Relaxed crystal structures

LuOF (R-3m), relaxed in r2SCAN:
{"group": "R-3m", "cell": {"a": 3.723, "c": 18.562}, "sites": [["Lu", "6c", 0, 0, 0.2411], ["O", "6c", 0, 0, 0.121], ["F", "6c", 0, 0, 0.3691]]}

Lu2ThO4F2 (P-3m1), relaxed in r2SCAN:
{"group": "P-3m1", "cell": {"a": 3.829, "c": 9.383}, "sites": [["Th", "1a", 0, 0, 0], ["Lu", "2d", "1/3", "2/3", 0.3228], ["O", "2d", "1/3", "2/3", 0.0889], ["O", "2c", 0, 0, 0.2666], ["F", "2d", "1/3", "2/3", 0.5701]]}

Y2ThO4F2 (P-3m1), relaxed in r2SCAN:
{"group": "P-3m1", "cell": {"a": 3.868, "c": 9.517}, "sites": [["Th", "1a", 0, 0, 0], ["Y", "2d", "1/3", "2/3", 0.3209], ["O", "2d", "1/3", "2/3", 0.0858], ["O", "2c", 0, 0, 0.2619], ["F", "2d", "1/3", "2/3", 0.5715]]}

Bi2ThO4F2 (I4/mmm), relaxed in r2SCAN:
{"group": "I4/mmm", "cell": {"a": 3.901, "c": 17.496}, "sites": [["Th", "2a", 0, 0, 0], ["Bi", "4e", 0, 0, 0.349], ["O", "8g", 0, 0.5, 0.0802], ["F", "4e", 0, 0, 0.2055]]}

ThOF2 (C2/m), relaxed in r2SCAN:
{"group": "C2/m", "cell": {"a": 8.198, "b": 3.825, "c": 7.075, "beta": 93}, "sites": [["Th", "4i", 0.254, 0, 0.2283], ["O", "4i", 0.1609, 0, 0.9191], ["F", "4i", 0.5494, 0, 0.2606], ["F", "4i", 0.1588, 0, 0.5503]]}

MgTaO3F (Amm2), relaxed in r2SCAN:
{"group": "Amm2", "cell": {"a": 3.046, "b": 6.69, "c": 6.741}, "sites": [["Ta", "2a", 0, 0, 0.02], ["Mg", "2b", 0.5, 0, 0.4896], ["O", "4e", 0.5, 0.19, -0.0116], ["O", "2a", 0, 0, 0.2897], ["F", "2a", 0, 0, 0.6909]]}

Mg2TaO3F3 (Cm), relaxed in r2SCAN:
{"group": "Cm", "cell": {"a": 14.588, "b": 3.051, "c": 4.812, "beta": 92.93}, "sites": [["Ta", "2a", 0.01, 0, 0.033], ["O", "2a", 0.0967, 0, 0.3169], ["F", "2a", 0.9051, 0, 0.684], ["O", "2a", 0.5615, 0, 0.8246], ["O", "2a", 0.4367, 0, 0.1746], ["Mg", "2a", 0.6606, 0, 0.538], ["Mg", "2a", 0.3416, 0, 0.4702], ["F", "2a", 0.2319, 0, 0.7094], ["F", "2a", 0.773, 0, 0.3058]]}

ZnTaO3F (Amm2), relaxed in r2SCAN:
{"group": "Amm2", "cell": {"a": 3.068, "b": 6.633, "c": 6.795}, "sites": [["Ta", "2a", 0, 0, 0.02], ["Zn", "2b", 0.5, 0, 0.4814], ["O", "4e", 0.5, 0.1911, -0.0055], ["O", "2a", 0, 0, 0.2902], ["F", "2a", 0, 0, 0.7035]]}
